Relaxed structures: amorphous Hf59Al35Si6 oxide

A learned potential made each cell by melting and quenching, and DFT then relaxed it at 0 K.

A cell of the glass, with its volume free (Al12Hf21O64Si2), relaxed in r2SCAN+rVV10:
99
Lattice="10.5811 0 0 0 10.5811 0 0 0 10.5811" pbc="T T T"
O 5.493 9.87 0.003
O 9.949 10.466 0.165
Hf 3.445 9.842 0.261
O 8.657 5.777 0.553
O 4.822 7.706 0.689
O 2.858 1.19 0.764
Hf 6.779 2.773 0.763
O 3.895 3.722 1.022
O 2.93 6.043 1.156
Al 9.766 1.393 1.265
Si 2.346 4.493 1.376
Hf 5.006 5.773 1.384
O 8.055 8.638 1.374
O 2.049 8.752 1.423
Al 9.65 9.287 1.459
Hf 6.134 8.867 1.798
O 8.274 2.115 1.915
O 0.89 5.237 1.908
Al 1.471 7.005 1.871
O 10.317 7.697 2.029
O 5.799 1.533 2.111
O 6.279 4.288 2.134
O 4.229 9.997 2.198
Hf 8.559 6.522 2.263
O 6.557 6.92 2.314
O 0.263 2.157 2.379
Hf 3.724 1.928 2.508
O 9.481 0.024 2.673
O 2.322 3.557 2.774
Al 0.446 3.829 3.024
O 9.439 4.823 3.152
Hf 2.64 9.398 3.318
O 4.435 5.779 3.406
Hf 7.512 0.998 3.465
O 2.355 0.806 3.557
O 2.002 7.269 3.61
O 6.617 9.659 3.637
Hf 0.276 0.934 4.112
O 4.648 2.57 4.201
O 7.481 2.988 4.289
Hf 5.654 4.339 4.264
O 0.782 9.442 4.346
Al 8.653 4.319 4.594
O 3.971 8.779 4.63
O 0.283 3.073 4.652
O 7.39 5.563 4.688
Al 0.711 7.738 4.819
O 8.987 1.071 4.995
Hf 3.646 6.773 5.109
O 6.465 0.859 5.363
O 10.027 6.686 5.362
O 5.571 7.257 5.496
Hf 5.75 9.336 5.62
O 4.039 4.912 5.691
Al 4.955 1.852 5.851
O 0.96 1.047 6.094
Al 7.102 6.636 6.053
O 1.823 7.184 6.137
O 4.271 0.169 6.164
O 6.013 3.49 6.215
Hf 7.798 2.143 6.343
O 9.015 3.866 6.253
O 7.619 8.327 6.276
O 3.398 2.399 6.554
Hf 0.209 2.807 6.692
O 1.397 4.478 6.763
Al 3.088 4.075 6.864
Hf 2.602 0.572 7.21
Hf 0.225 6.143 7.22
O 1.987 9.318 7.432
O 6.869 5.652 7.547
O 3.898 7.117 7.484
O 6.275 1.848 7.717
O 9.294 1.823 7.771
O 5.758 9.221 7.826
O 9.249 7.17 8.047
Si 2.507 7.883 7.99
Al 8.014 8.513 7.998
Hf 5.835 3.952 8.329
O 1.435 2.367 8.481
O 3.806 4.073 8.469
O 8.147 10.179 8.457
O 1.371 6.923 8.62
O 10.078 4.702 8.668
Hf 6.148 0.328 9.005
O 3.623 0.606 9.008
Hf 8.235 5.76 9.225
Hf 5.176 7.531 9.158
O 7.206 7.622 9.34
Al 9.079 0.883 9.355
O 3.281 8.442 9.399
Al 0.331 3.419 9.568
O 7.422 3.888 9.576
Hf 3.256 2.55 9.821
O 5.286 2.409 9.906
O 5.464 5.61 9.871
O 7.523 1.169 10.215
O 9.869 2.291 10.312
O 1.703 3.808 10.576

A cell of the glass, with its volume free (Al12Hf20O62Si2), relaxed in r2SCAN+rVV10:
96
Lattice="10.3491 0 0 0 10.3491 0 0 0 10.3491" pbc="T T T"
Hf 7.833 8.437 0.145
O 7.141 6.441 0.173
O 4.433 1.966 0.43
O 8.588 2.116 0.549
O 1.029 1.26 0.607
Hf 3.57 8.146 0.564
O 1.172 5.412 0.652
O 3.395 10.115 0.737
O 6.313 3.895 0.895
O 9.503 7.568 0.922
Hf 4.194 3.989 0.98
O 1.639 8.004 1.045
O 9.043 4.788 1.341
Al 7.354 5.241 1.392
Al 9.083 3.116 1.894
O 6.856 8.547 1.867
O 6.31 1.148 1.972
O 4.333 6.851 1.959
Hf 0.191 6.283 2.084
Hf 4.294 0.805 2.215
Si 1.15 1.425 2.235
O 8.873 10.139 2.15
O 2.925 4.702 2.376
O 2.646 2.044 2.56
Al 7.236 10.12 2.58
O 0.125 2.551 2.736
O 6.896 6.045 2.904
Al 5.789 7.511 2.905
O 4.851 9.264 2.929
O 1.153 0.006 3.015
O 4.817 3.073 2.974
O 7.951 3.122 3.282
Al 3.32 6.225 3.355
Al 9.963 9.626 3.351
Al 3.199 3.51 3.701
O 9.585 5.265 3.737
O 1.653 6.731 3.685
O 9.833 7.918 3.827
Hf 6.286 2.269 4.135
O 7.024 0.291 4.27
O 4.587 0.902 4.314
Hf 8.209 6.53 4.513
O 4.444 7.322 4.48
O 6.843 8.026 4.49
O 3.748 4.988 4.628
Al 8.919 3.758 4.697
O 9.551 0.129 4.904
Hf 5.267 9.268 4.956
O 2.56 2.834 5.194
Al 0.8 7.389 5.17
O 7.666 4.845 5.54
O 7.849 2.306 5.688
O 10.235 3.429 5.745
Al 8.003 0.529 5.866
O 5.371 2.623 5.955
O 3.574 9.649 6.013
Hf 3.605 1.398 6.062
O 9.645 6.768 6.082
Si 0.195 0.092 6.218
Hf 3.995 6.13 6.2
O 0.831 8.954 6.205
O 1.47 1.034 6.423
O 2.217 7.061 6.363
O 6.515 10.119 6.584
Hf 1.303 3.259 6.984
Hf 6.92 3.485 7.184
O 5.06 7.677 7.248
O 9.307 0.383 7.256
O 5.291 4.985 7.312
O 2.792 4.792 7.481
Hf 2.497 8.783 7.574
O 3.258 2.324 7.807
Hf 9.245 6.324 7.941
O 0.276 4.827 8.116
O 7.653 5.123 8.253
Hf 5.759 9.429 8.316
Al 4.085 3.883 8.418
O 7.648 7.811 8.431
O 3.947 10.245 8.425
O 7.937 2.251 8.505
O 0.808 2.142 8.628
O 5.598 2.953 8.715
Hf 6.037 6.343 8.808
O 0.382 7.279 8.896
O 1.502 9.778 9.04
O 2.949 7.41 9.069
Hf 1.787 5.652 9.207
Hf 9.547 1.212 9.297
Hf 2.615 1.276 9.594
O 6.828 0.02 9.75
O 4.482 5.314 9.746
O 2.808 3.577 9.851
O 5.407 8.121 9.854
O 9.416 9.639 9.853
Hf 6.614 2.063 10.24
Al 0.465 8.581 10.167

A cell of the glass, with its volume free (Al12Hf21O64Si2), relaxed in r2SCAN+rVV10:
99
Lattice="10.56 0 0 0 10.56 0 0 0 10.56" pbc="T T T"
O 3.823 10.066 0.043
O 9.698 6.059 0.08
O 1.911 5.143 0.319
O 0.708 9.171 0.331
O 3.3 2.659 0.425
Al 3.524 6.133 0.504
O 2.545 7.632 0.55
Hf 7.5 0.685 0.667
Si 8.536 3.701 0.942
Hf 0.58 7.158 0.918
Al 10.469 0.046 0.96
Hf 1.425 3.047 1.049
Al 8.097 6.628 1.041
O 7.587 4.968 1.157
O 1.336 1.057 1.341
O 6.831 9.45 1.322
Hf 3.708 0.917 1.406
O 5.663 1.418 1.537
O 10.059 3.905 1.66
Hf 5.184 8.346 1.662
O 7.815 2.478 1.8
O 9.312 7.66 1.885
O 9.014 10.457 1.978
O 4.07 6.481 2.175
O 6.815 7.123 2.361
O 4.121 9.823 2.599
Al 6.201 2.762 2.758
O 4.783 3.886 2.779
O 1.114 6.395 2.762
O 1.741 3.739 2.99
Al 0.352 4.808 3.024
Hf 8.105 8.887 3.045
O 3.421 1.677 3.307
Hf 5.59 5.65 3.534
O 7.04 4.202 3.684
O 1.813 8.966 3.733
Al 3.327 3.456 3.807
Hf 2.889 7.24 3.84
O 4.949 7.846 3.86
O 6.724 10.141 3.865
Hf 4.552 0.29 4.301
O 5.869 1.875 4.293
O 9.788 4.764 4.311
O 9.788 9.116 4.255
O 3.525 5.328 4.357
Al 8.353 3.774 4.709
Si 0.751 9.577 4.764
O 8.772 2.058 4.867
O 7.521 8.006 5.1
O 0.703 0.568 5.21
Hf 7.298 0.804 5.38
O 3.31 3.158 5.618
O 5.584 5.904 5.608
O 3.246 0.235 5.732
O 3.43 7.783 5.745
Hf 5.571 7.928 5.885
O 0.571 2.904 6.078
O 1.72 5.754 6.228
Hf 9.152 8.466 6.206
O 0.73 8.652 6.154
O 5.676 10.081 6.241
Al 9.977 1.426 6.309
Hf 10.501 4.774 6.288
O 8.29 4.216 6.373
O 8.821 10.476 6.367
Hf 3.732 5.007 6.462
Hf 2.188 1.635 6.619
O 9.584 6.589 6.673
O 6.463 1.862 6.917
Hf 2.092 7.61 7.391
O 8.97 2.118 7.707
O 0.649 1.089 7.839
O 5.292 4.332 7.805
O 6.234 7.959 7.846
O 3.88 6.557 7.905
Hf 5.431 0.631 8.06
O 3.665 1.56 8.137
Hf 7.452 3.385 8.06
O 2.615 4.133 8.194
O 10.236 4.671 8.263
O 8.933 8.468 8.263
O 2.51 9.144 8.457
O 7.495 5.361 8.619
Hf 9.217 6.428 8.714
O 0.986 6.697 8.922
Al 10.099 1.92 9.036
Hf 5.646 6.232 8.962
Al 7.367 8.722 9.002
Hf 4.189 3.28 9.244
Al 1.225 4.789 9.176
O 5.954 2.227 9.339
O 6.816 10.33 9.366
O 0.705 3.057 9.792
O 8.542 3.168 9.969
O 7.517 7.354 10.078
Al 2.415 9.12 10.163
O 9.461 0.789 10.274
O 4.618 4.973 10.278
O 4.923 7.403 10.472

A cell of the glass, with its volume free (Al12Hf20O62Si2), relaxed in r2SCAN+rVV10:
96
Lattice="10.3667 0 0 0 10.3667 0 0 0 10.3667" pbc="T T T"
Hf 1.723 4.89 0.024
Al 9.418 6.824 0.204
Hf 4.593 9.666 0.225
Hf 1.418 0.625 0.524
Hf 7.59 0.78 0.486
O 7.768 2.716 0.548
O 3.052 6.319 0.589
O 9.697 0.732 0.783
O 8.833 5.179 0.848
O 6.422 9.399 0.915
Hf 9.568 3.244 1.123
O 3 3.539 1.138
O 3.564 0.818 1.295
O 5.52 6.031 1.287
O 0.449 7.345 1.278
Al 2.096 8.11 1.355
O 8.195 7.476 1.495
O 0.766 4.688 1.896
O 3.811 8.524 1.909
O 1.076 1.954 2.112
Hf 7.309 5.671 2.12
O 1.438 9.742 2.196
O 7.841 0.368 2.451
Hf 7.254 8.814 2.72
Hf 4.229 6.631 2.834
Hf 9.907 0.504 2.948
O 9.078 2.544 2.919
Hf 2.15 3.444 2.995
Hf 0.213 6.53 3.19
O 2.211 7.085 3.218
Hf 3.411 0.074 3.256
O 6.626 4.211 3.31
O 3.853 4.651 3.34
O 6.255 7.062 3.394
O 5.321 9.871 3.469
O 9.25 8.967 3.562
O 5.896 2.014 3.815
Al 7.561 2.682 3.832
O 8.735 5.886 3.767
Al 5.07 3.567 4.076
O 3.278 2.035 4.164
O 1.079 4.808 4.3
O 0.392 1.161 4.578
Al 6.261 0.418 4.675
O 7.91 1.095 4.832
O 2.637 9.552 4.807
O 4.302 7.154 4.872
O 7.112 8.892 4.946
O 0.316 7.522 5.003
O 8.388 3.511 5.211
Al 6.066 7.346 5.283
Al 8.298 5.24 5.383
Hf 2.362 7.756 5.441
Al 8.995 8.751 5.363
Hf 9.461 1.876 5.83
O 4.724 3.598 5.81
O 6.659 5.71 5.82
Si 0.924 4.788 5.917
O 5.255 0.727 6.108
Al 3.913 1.997 6.152
O 1.088 3.263 6.355
O 9.792 5.26 6.419
O 9.299 10.115 6.492
O 1.787 5.948 6.645
O 8.643 7.457 6.568
O 2.494 1.142 6.913
O 6.086 7.913 7.187
O 3.482 8.216 7.193
O 1.139 8.529 7.236
O 7.032 2.693 7.542
Hf 5.832 4.31 7.603
Hf 0.045 6.947 7.57
O 9.737 1.952 7.8
Hf 6.07 1.041 7.974
O 4.546 2.436 7.981
Al 7.562 7.18 7.957
Si 4.703 7.553 7.992
O 4.442 5.953 8.106
Hf 2.494 9.844 8.091
Al 9.42 0.22 8.169
Hf 1.34 2.409 8.211
O 7.154 5.591 8.437
O 4.518 10 8.575
O 0.64 0.162 8.925
O 7.81 0.165 8.873
O 2.571 3.913 8.879
O 8.906 7.668 9.053
O 2.651 1.334 9.422
O 0.387 6.028 9.365
O 4.943 7.748 9.614
O 5.21 4.263 9.725
O 0.544 3.005 10.036
O 5.657 1.243 10.109
Hf 4.114 2.646 10.055
Al 4.701 5.963 10.063
O 2.425 9.141 10.181

A cell of the glass, with its volume free (Al12Hf20O62Si2), relaxed in r2SCAN+rVV10:
96
Lattice="10.4663 0 0 0 10.4663 0 0 0 10.4663" pbc="T T T"
O 4.797 6.857 0.042
O 3.54 1.459 0.445
Hf 7.336 9.586 0.379
Hf 0.286 3.658 0.729
O 2.132 4.357 0.703
O 3.224 8.927 0.666
O 0.434 9.198 0.658
Hf 1.924 0.056 0.855
O 7.414 2.977 0.923
O 7.456 5.9 0.956
O 4.572 4.145 1.068
O 10.433 5.85 1.296
O 8.572 8.069 1.503
O 8.491 0.273 1.712
Hf 6.314 4.507 2.009
Hf 4.315 7.769 1.961
O 6.201 8.842 2.005
Al 4.091 1.71 2.062
O 2.719 6.534 2.316
O 9.895 2.864 2.421
Al 7.257 7.219 2.367
Hf 9.954 9.362 2.364
O 5.768 1.571 2.496
O 3.528 0.07 2.6
Hf 3.039 4.433 2.592
Al 0.964 6.329 2.62
O 5.699 6.379 2.633
O 1.023 0.101 2.764
Hf 7.923 1.938 2.779
O 2.681 2.521 2.77
O 1.126 4.726 3.372
O 0.211 7.647 3.439
O 7.52 3.865 3.518
O 4.78 4.211 3.584
O 8.144 6.551 3.801
O 4.328 8.465 3.856
Al 2.315 0.301 4.007
Hf 5.23 10.336 3.965
O 8.83 9.198 4.215
O 7.093 0.581 4.267
Hf 0.267 3.04 4.404
O 9.283 1.391 4.476
Al 9.422 7.51 4.729
O 3.881 1.071 4.824
Al 7.998 5.082 4.889
O 1.401 1.467 4.96
Si 8.44 0.097 5.054
Al 4.799 4.799 5.223
O 2.275 9.428 5.266
O 3.854 6.217 5.404
O 9.337 4.014 5.559
Al 2.913 2.247 5.731
O 1.855 3.734 5.653
Hf 3.847 8.102 5.837
O 5.39 9.505 5.828
O 6.498 4.817 5.854
O 10.311 8.28 6.079
O 4.304 3.388 6.228
O 8.855 6.376 6.159
Al 1.075 9.4 6.557
O 8.246 10.086 6.579
O 6.367 1.569 6.84
Hf 6.013 3.416 7.348
O 2.294 1.809 7.411
Al 1.701 3.786 7.412
O 2.089 8.144 7.45
O 6.926 8.149 7.362
O 0.983 5.46 7.526
Hf 8.883 8.057 7.539
Hf 6.332 10.199 7.58
O 0.167 10.398 7.616
Hf 9.309 4.58 7.694
O 0.145 2.976 7.839
O 4.532 7.642 7.756
O 4.387 0.027 8.115
Si 1.377 6.855 8.262
Al 0.754 1.327 8.443
O 7.831 3.364 8.374
O 5.358 5.135 8.591
O 8.102 6.131 8.576
O 2.947 3.767 8.684
O 10.424 7.366 8.839
Hf 6.167 6.989 8.853
Hf 3.634 1.693 8.971
O 5.447 2.558 9.189
Hf 3.618 8.816 9.163
O 2.245 10.442 9.27
O 2.487 6.691 9.413
O 7.353 0.647 9.494
O 8.243 8.369 9.566
O 5.729 9.029 9.612
Al 7.154 2.376 9.748
O 9.78 4.63 9.745
Hf 3.749 5.122 9.923
O 0.748 1.831 10.25
Hf 9.143 6.578 10.434

A cell of the glass, with its volume free (Al12Hf20O62Si2), relaxed in r2SCAN+rVV10:
96
Lattice="10.481 0 0 0 10.481 0 0 0 10.481" pbc="T T T"
O 4.619 2.317 0.03
O 5.55 7.677 0.08
Al 7.047 4.913 0.251
O 1.983 3.434 0.724
Al 3.046 6.952 0.811
O 7.513 9.597 0.792
O 10.005 2.696 0.868
Hf 0.393 4.7 1.168
O 10.022 0.079 1.298
O 8.758 4.838 1.269
O 1.387 6.529 1.336
Hf 1.11 1.604 1.647
Al 8.427 3.026 1.625
O 3.862 5.529 1.662
O 3.064 0.515 1.787
Hf 5.089 1.504 1.825
O 6.578 5.554 1.858
Al 8.843 9.395 1.856
O 3.745 8.075 2.043
O 9.624 7.841 2.198
O 6.981 2.193 2.346
Hf 8.331 6.329 2.644
Hf 5.268 6.904 2.651
O 7.075 7.987 2.737
O 4.218 2.836 2.916
Al 0.779 7.195 2.887
O 5.319 10.289 2.882
O 1.194 3.659 3.015
O 10.195 5.606 3.083
O 1.417 8.903 3.099
O 0.874 1.017 3.498
O 8.92 3.192 3.468
Hf 3.108 4.439 3.492
Hf 3.42 9.415 3.567
O 8.684 10.004 3.55
O 2.004 6.263 3.947
Al 7.423 2.442 4.103
O 4.85 5.581 4.105
Hf 6.718 9.467 4.135
Al 10.341 4.082 4.199
O 5.128 8.247 4.347
Hf 0.11 9.916 4.297
O 7.732 6.175 4.572
O 6.616 1.002 4.805
O 10.42 7.885 5.048
O 3.756 0.218 5.155
O 6.766 3.565 5.226
O 2.714 8.389 5.237
O 2.931 4.069 5.347
O 0.156 2.928 5.598
Hf 6.089 5.283 5.631
O 10.225 5.336 5.631
Al 5.074 1.252 5.657
Hf 1.516 6.748 5.842
O 7.823 8.984 5.975
O 0.49 0.21 6.124
Hf 8.787 7.111 6.057
Si 10.336 1.62 6.557
O 8.712 1.426 6.681
O 4.585 2.56 6.673
Hf 3.54 9.275 6.879
O 5.488 0.089 7.017
Al 3.41 4.128 7.022
Al 0.198 4.151 7.02
O 7.155 6.378 7.088
O 4.774 5.308 7.177
O 1.706 5.144 7.292
O 1.931 8.007 7.481
Hf 7.484 10.365 7.528
O 9.89 6.921 7.716
O 4.68 7.979 7.679
O 0.236 2.423 7.948
O 9.057 4.26 7.931
O 3.326 0.23 8.415
O 6.815 1.708 8.404
Hf 4.758 1.712 8.509
O 3.359 3.306 8.59
Hf 5.775 6.632 8.633
Al 9.095 5.786 8.817
O 6.943 8.929 8.819
Hf 8.646 2.437 8.861
O 9.038 0.445 9.036
Hf 1.181 7.165 9.137
O 2.908 5.983 9.741
O 7.669 6.185 9.668
O 5.507 4.931 9.826
O 0.051 5.494 9.797
O 10.457 8.553 9.768
Al 10.298 10.229 10.053
O 1.359 0.653 10.232
O 2.573 8.341 10.223
Si 6.32 9.111 10.333
O 7.611 3.208 10.431
Hf 3.654 4.203 10.36
Hf 3.095 10.162 10.371
O 5.195 10.339 10.401
